Relaxed structures from a DFT study of one Mo atom on free-standing monolayer 1T-TiS2 with two S vacancies, one in each face and as close as they can be

They can include metastable forms and reference structures, such as a clean host or a free molecule. Learned potentials proposed many of the starting structures, and made any amorphous part.

A slab (MoS30Ti16), relaxed in r2SCAN+rVV10:
47
Lattice="13.645 0 0 -6.8225 11.8169 0 0 0 17" pbc="T T F"
S 0.919 2.606 6.534
S 4.402 2.626 6.643
S -4.224 11.449 6.587
S 10.897 2.531 6.664
S 7.547 2.586 6.756
S 9.258 5.403 6.812
S -0.931 5.512 6.797
S 2.576 5.525 6.822
S 7.518 8.081 6.76
S -0.765 11.352 6.799
S 5.897 5.46 6.943
S -2.643 8.39 6.858
S 0.853 8.416 6.927
S 4.261 8.383 7.092
S 2.794 11.318 7.224
Ti -5.687 10.063 7.701
Ti 2.801 1.679 7.828
Ti -0.873 2.024 7.761
Ti 9.059 1.645 8.106
Ti 0.851 4.551 8.143
Ti -2.41 10.435 8.111
Ti 5.94 1.528 8.247
Ti 10.97 4.529 8.204
Ti 9.358 7.227 8.248
Ti -0.921 7.425 8.244
Ti 4.244 4.556 8.314
S 6.051 11.544 8.283
Ti 7.538 4.509 8.368
Ti 2.401 7.297 8.386
Ti 0.899 10.37 8.377
Ti 5.943 7.376 8.527
Ti 4.171 9.973 8.661
S 4.092 0.553 9.478
S 2.451 3.316 9.486
S -0.886 3.378 9.535
S 9.366 3.381 9.636
S -4.421 9.446 9.58
S 7.638 0.582 9.687
S 5.897 3.448 9.718
S -2.585 6.409 9.684
S 0.705 6.358 9.715
S -0.981 9.416 9.663
S 4.092 6.259 9.839
S 7.729 6.381 9.81
S 2.364 9.268 9.941
Mo 7.079 10.35 10.002
S 5.471 8.868 10.466

A slab (MoS30Ti16), relaxed in r2SCAN+rVV10:
47
Lattice="13.645 0 0 -6.8225 11.8169 0 0 0 17" pbc="T T F"
S 0.954 2.613 6.304
S 7.674 8.196 6.27
S 10.881 2.55 6.414
S 4.372 2.55 6.435
S 7.545 2.496 6.522
S 5.962 5.325 6.495
S 9.311 5.41 6.54
S -0.888 5.532 6.569
S 2.579 5.536 6.567
S -2.582 8.39 6.6
S -4.344 11.349 6.566
S 0.86 8.457 6.714
S -0.838 11.296 6.66
S 4.23 8.447 6.778
S 2.833 11.296 7.149
Ti -0.868 2.014 7.461
Ti 2.779 1.638 7.674
Ti 7.685 9.961 7.702
Ti 6.019 7.334 7.829
Ti 9.078 1.635 7.903
Ti 0.907 4.592 7.916
Ti 10.981 4.569 7.939
Ti 9.361 7.335 7.942
S 6.015 11.605 7.885
Ti 4.284 4.547 8.012
Ti 7.562 4.504 8.048
Ti -0.898 7.437 8.025
Ti -2.605 10.393 7.963
Ti 5.923 1.487 8.05
Ti 2.512 7.371 8.151
Ti 0.834 10.347 8.191
Ti 4.368 9.953 8.554
S -0.87 3.364 9.244
S 4.088 0.558 9.33
S 2.505 3.383 9.259
S 9.368 3.423 9.375
S 5.9 3.476 9.436
S -2.622 6.432 9.423
S -4.435 9.388 9.429
S 7.624 0.589 9.482
S 0.764 6.356 9.464
S 4.292 6.392 9.453
S 7.607 6.388 9.459
S -0.973 9.401 9.478
S 2.411 9.243 9.686
Mo 6.982 8.661 9.81
S 5.39 9.906 10.73

A slab (MoS30Ti16), relaxed in r2SCAN+rVV10:
47
Lattice="13.645 0 0 -6.8225 11.8169 0 0 0 17" pbc="T T F"
S -4.118 11.465 6.679
S 7.558 8.129 6.829
S 4.474 2.564 6.863
S 0.82 2.37 6.961
S 11.031 2.449 7.015
S -0.897 5.43 6.976
S 2.582 5.444 6.984
S 9.339 5.373 7.012
S -2.603 8.372 6.984
S 0.862 8.388 7.037
S -0.768 11.34 7.002
S 7.75 2.466 7.076
S 5.986 5.386 7.084
S 4.267 8.403 7.123
S 2.702 11.272 7.223
Ti -5.827 10.248 7.687
Ti 2.848 1.631 8.045
Ti -0.947 1.694 8.333
Ti 0.867 4.46 8.305
Ti -2.507 10.395 8.29
Ti 11.039 4.494 8.447
Ti 9.334 7.288 8.372
Ti -0.918 7.399 8.384
Ti 6.074 1.452 8.468
Ti 9.319 1.493 8.501
Ti 4.326 4.518 8.475
Ti 2.474 7.34 8.454
Ti 5.958 7.441 8.491
Ti 0.902 10.32 8.477
Ti 7.653 4.429 8.552
Ti 4.263 10.142 8.734
S -4.631 9.672 9.588
S 4.15 0.532 9.682
S 2.531 3.322 9.673
Mo 6.72 10.776 9.73
S -0.802 3.433 9.8
S 0.787 6.337 9.802
S -2.586 6.463 9.832
S -0.968 9.381 9.788
S 11.556 0.403 9.942
S 7.685 0.464 9.925
S 5.963 3.434 9.896
S 9.418 3.424 9.914
S 4.165 6.318 9.894
S 7.724 6.428 9.879
S 2.439 9.258 9.995
S 5.603 8.894 10.321

A slab (MoS30Ti16, net moment 2 μB), relaxed in r2SCAN+rVV10:
47
Lattice="13.645 0 0 -6.8225 11.8169 0 0 0 17" pbc="T T F"
S 7.66 8.043 6.696
S 5.959 5.207 7.009
S 4.273 8.395 7.035
S -4.063 11.62 6.95
S -2.62 8.409 7.121
S 4.339 2.508 7.199
S 7.715 2.45 7.171
S 9.442 5.293 7.15
S 2.443 5.371 7.244
S 0.801 8.421 7.154
S -0.798 11.376 7.164
S 2.525 11.409 7.152
S -0.805 5.401 7.322
S 11.201 2.427 7.394
S 6.068 11.443 7.52
Ti -5.643 10.082 7.641
Ti 5.971 7.107 8.173
Ti 9.356 7.218 8.426
Ti 4.095 10.301 8.407
Ti 2.598 7.473 8.471
Ti -2.48 10.397 8.497
Ti 9.264 1.538 8.639
Ti 4.21 4.39 8.612
Ti 7.713 4.367 8.629
Ti -0.958 7.54 8.567
Ti 0.824 10.369 8.596
Ti 2.906 1.394 8.698
Ti 6.079 1.519 8.673
Ti -2.526 4.413 8.722
Ti 0.837 4.813 8.891
Ti 12.559 1.47 9.089
S -4.759 9.511 9.687
Mo 6.661 10.695 9.74
S 4.37 6.509 9.834
S 7.568 6.508 9.821
S 0.974 0.875 10.01
S 2.546 3.467 9.981
S 5.977 3.488 10.045
S -2.68 6.535 9.986
S 2.606 9.348 9.958
S -0.896 9.42 10.015
S 4.368 0.425 10.096
S 7.732 0.468 10.092
S 9.374 3.462 10.104
S 0.867 6.649 10.118
S -0.829 3.583 10.181
S 11.269 0.041 10.304

A slab (S30Ti16, net moment 2 μB), relaxed in r2SCAN+rVV10:
46
Lattice="13.645 0 0 -6.8225 11.8169 0 0 0 17" pbc="T T F"
S 0.97 2.84 6.659
S 4.375 2.561 6.84
S 11.086 2.41 6.908
S 7.609 2.507 6.938
S -0.914 5.549 6.954
S 2.654 5.567 6.993
S 6.022 5.465 7.094
S 9.331 5.516 7.081
S 0.871 8.397 7.147
S -0.871 11.232 7.137
S -2.63 8.47 7.212
S 4.313 8.395 7.282
S 2.788 11.261 7.335
S 7.579 8.489 7.373
S 1.206 0.028 7.54
Ti -0.649 1.746 7.982
Ti 2.694 1.788 8.129
Ti 9.143 1.586 8.264
Ti 0.89 4.547 8.277
Ti 5.903 1.45 8.421
Ti 4.329 4.508 8.441
Ti 11.052 4.461 8.352
Ti 7.648 4.488 8.527
Ti -0.829 7.332 8.47
Ti 2.49 7.31 8.56
Ti -4.236 7.36 8.642
Ti 0.914 10.369 8.577
Ti 5.925 7.27 8.723
Ti -2.325 10.233 8.734
Ti 4.121 10.031 8.872
Ti 7.464 10.07 9.018
S 5.612 11.79 9.462
S -0.764 3.329 9.626
S 4.03 0.557 9.663
S 2.504 3.424 9.718
S 9.45 3.35 9.784
S 7.69 0.587 9.861
S 5.947 3.421 9.851
S -2.513 6.305 9.914
S 0.795 6.354 9.904
S 4.162 6.25 10.009
S 7.733 6.27 10.043
S -0.79 9.31 10.06
S -4.268 9.409 10.088
S 2.442 9.257 10.16
S 5.846 8.977 10.341
